Relaxed structures from a DFT study of N on W's site in free-standing monolayer WSi2N4

They can include metastable forms and reference structures, such as a clean host or a free molecule. Learned potentials proposed many of the starting structures, and made any amorphous part.

A slab (N145Si72W35, charge -2, net moment 1 μB), relaxed in rev-vdW-DF2:
252
Lattice="17.4433 0 0 -8.7216 15.1063 0 0 0 23" pbc="T T F"
N 1.469 0.848 7.937
N 5.789 13.413 7.944
N 4.362 0.839 8.006
N 7.267 0.839 8.001
N 10.174 0.837 7.997
N 13.083 0.834 7.995
N 15.989 0.829 7.987
N -0.001 3.342 8.03
N 2.908 3.358 8.006
N 5.815 3.357 8.002
N 8.722 3.357 7.999
N 11.629 3.354 7.996
N 14.537 3.353 7.997
N -1.455 5.867 8
N 1.45 5.864 8.007
N 4.36 5.874 8.002
N 7.268 5.875 7.999
N 10.175 5.874 7.996
N 13.081 5.872 7.995
N -2.911 8.39 7.995
N -0.006 8.386 7.996
N 2.9 8.385 7.996
N 5.812 8.392 7.997
N 8.719 8.394 7.996
N 11.626 8.393 7.995
N -4.368 10.913 7.999
N -1.462 10.908 7.996
N 1.442 10.904 7.992
N 4.348 10.901 7.988
N 7.264 10.913 7.995
N 10.172 10.913 7.997
N -5.828 13.435 8.029
N -2.918 13.43 8.007
N -0.01 13.426 7.996
N 2.893 13.421 7.988
N 8.713 13.432 7.987
Si 0.005 1.651 8.462
Si 2.909 1.68 8.524
Si 5.814 1.678 8.514
Si 8.724 1.677 8.509
Si 11.635 1.672 8.508
Si 14.542 1.668 8.521
Si -1.459 4.186 8.524
Si 1.455 4.187 8.531
Si 4.361 4.196 8.514
Si 7.269 4.197 8.509
Si 10.179 4.195 8.506
Si 13.086 4.19 8.507
Si -2.908 6.71 8.506
Si -0.004 6.707 8.511
Si 2.903 6.709 8.511
Si 5.814 6.717 8.509
Si 8.722 6.718 8.506
Si 11.629 6.714 8.505
Si -4.365 9.233 8.506
Si -1.458 9.229 8.506
Si 1.448 9.227 8.505
Si 4.355 9.231 8.506
Si 7.266 9.241 8.508
Si 10.172 9.238 8.507
Si -5.826 11.75 8.524
Si -2.915 11.749 8.511
Si -0.007 11.747 8.505
Si 2.9 11.745 8.501
Si 5.803 11.754 8.502
Si 8.716 11.76 8.52
Si 7.238 14.25 8.549
Si -7.289 14.286 8.461
Si -4.368 14.273 8.531
Si -1.459 14.266 8.511
Si 1.45 14.263 8.506
Si 4.359 14.255 8.502
N 0.108 1.535 10.234
N 8.723 1.679 10.247
N 11.632 1.676 10.244
N 14.557 1.67 10.246
N 7.271 4.198 10.248
N 10.179 4.197 10.244
N 13.09 4.195 10.244
N -2.904 6.713 10.244
N 0 6.714 10.248
N 2.907 6.713 10.249
N 5.816 6.715 10.247
N 8.724 6.717 10.244
N 11.631 6.715 10.243
N -4.36 9.235 10.243
N -1.455 9.231 10.245
N 1.448 9.228 10.244
N 4.355 9.228 10.243
N 7.267 9.235 10.244
N 10.178 9.239 10.244
N -2.907 11.75 10.248
N -0.005 11.747 10.244
N 2.894 11.742 10.239
N 5.796 11.74 10.238
N 8.725 11.771 10.246
N 7.183 14.218 10.23
N -1.455 14.267 10.249
N 1.447 14.264 10.243
N 4.343 14.256 10.238
N -7.338 14.433 10.233
N 2.916 1.684 10.258
N 5.816 1.681 10.252
N -1.44 4.184 10.255
N 1.458 4.192 10.265
N 4.364 4.196 10.252
N -5.819 11.768 10.254
N -4.362 14.273 10.265
N 0.61 0.352 10.937
W 5.818 0.003 11.505
W 8.723 -0.001 11.499
W -1.423 2.491 11.519
W 1.438 2.518 11.543
W 4.361 2.518 11.506
W 7.272 2.519 11.502
W 10.182 2.517 11.497
W 13.099 2.508 11.494
W -2.899 5.03 11.498
W 0.002 5.037 11.507
W 2.912 5.037 11.505
W 5.818 5.038 11.502
W 8.726 5.038 11.498
W 11.635 5.034 11.496
W -4.359 7.554 11.496
W -1.454 7.553 11.5
W 1.452 7.553 11.501
W 4.361 7.555 11.499
W 7.271 7.559 11.497
W 10.178 7.559 11.496
W -5.815 10.081 11.498
W -2.908 10.071 11.5
W -0.003 10.069 11.499
W 2.902 10.069 11.498
W 5.811 10.074 11.495
W 8.722 10.09 11.494
W -7.276 12.628 11.519
W -4.358 12.59 11.507
W -1.454 12.587 11.501
W 1.449 12.585 11.498
W 4.349 12.582 11.494
W 7.259 12.623 11.497
W -5.822 15.093 11.543
W 2.909 15.102 11.495
W 5.84 15.081 11.497
N 11.634 1.677 12.747
N 14.553 1.669 12.747
N 10.181 4.198 12.75
N 13.089 4.193 12.747
N 8.725 6.718 12.75
N 11.631 6.715 12.749
N 7.27 9.237 12.747
N 10.176 9.239 12.747
N 5.799 11.742 12.749
N 8.722 11.768 12.746
N 7.203 14.229 12.731
N 4.346 14.257 12.749
N 2.898 1.673 12.772
N 5.819 1.683 12.758
N 8.727 1.68 12.752
N 0.016 1.835 12.791
N -1.453 4.203 12.759
N 1.461 4.215 12.764
N 4.367 4.198 12.758
N 7.273 4.199 12.753
N -2.907 6.714 12.751
N 0 6.718 12.757
N 2.909 6.718 12.755
N 5.818 6.718 12.752
N -4.361 9.232 12.75
N -1.455 9.231 12.754
N 1.45 9.231 12.754
N 4.358 9.231 12.751
N -5.808 11.747 12.758
N -2.903 11.747 12.756
N -0.002 11.747 12.754
N 2.897 11.743 12.753
N -7.125 14.202 12.791
N -4.34 14.264 12.764
N -1.449 14.267 12.755
N 1.452 14.265 12.751
Si 7.276 14.271 14.42
Si 0.006 1.682 14.468
Si 2.896 1.672 14.517
Si 5.815 1.678 14.498
Si 8.728 1.678 14.491
Si 11.642 1.674 14.485
Si 14.555 1.668 14.482
Si -1.44 4.19 14.504
Si 1.444 4.194 14.513
Si 4.36 4.197 14.498
Si 7.272 4.198 14.493
Si 10.183 4.196 14.489
Si 13.093 4.19 14.487
Si -2.904 6.712 14.491
Si 0 6.714 14.498
Si 2.908 6.717 14.495
Si 5.817 6.72 14.491
Si 8.725 6.721 14.489
Si 11.632 6.716 14.488
Si -4.361 9.235 14.491
Si -1.454 9.232 14.494
Si 1.455 9.234 14.495
Si 4.363 9.239 14.491
Si 7.271 9.245 14.485
Si 10.176 9.244 14.486
Si -2.907 11.749 14.498
Si 0.002 11.749 14.494
Si -5.813 11.764 14.504
Si 2.911 11.751 14.493
Si 5.816 11.765 14.486
Si 8.722 11.771 14.482
Si -7.262 14.271 14.468
Si -4.367 14.26 14.513
Si -1.45 14.266 14.494
Si 1.461 14.265 14.49
Si 4.375 14.261 14.486
N 1.459 0.842 15.024
N 4.367 0.84 15.008
N 7.274 0.84 15.001
N 10.181 0.84 14.997
N 13.088 0.838 14.993
N 15.997 0.838 14.993
N 2.912 3.362 15.009
N 5.819 3.36 15.003
N 8.726 3.358 14.999
N 11.634 3.356 14.995
N 14.54 3.355 14.998
N -1.454 5.881 15.005
N 1.457 5.884 15.006
N 4.365 5.879 15.001
N 7.272 5.878 14.998
N 10.178 5.876 14.996
N 13.084 5.874 14.996
N -2.907 8.392 14.999
N 0 8.395 15.003
N 2.909 8.395 15.001
N 5.817 8.397 14.997
N 8.723 8.397 14.995
N 11.629 8.394 14.996
N -4.356 10.907 15.004
N -1.451 10.909 15.003
N 1.453 10.91 15.003
N 4.359 10.91 15.002
N 7.27 10.915 14.992
N 10.176 10.915 14.998
N -2.898 13.427 15.006
N 0.004 13.428 15.001
N 2.907 13.427 15.002
N 5.812 13.427 15.022
N 8.725 13.435 14.993
N 0.004 3.377 15.063
N -5.795 13.421 15.062
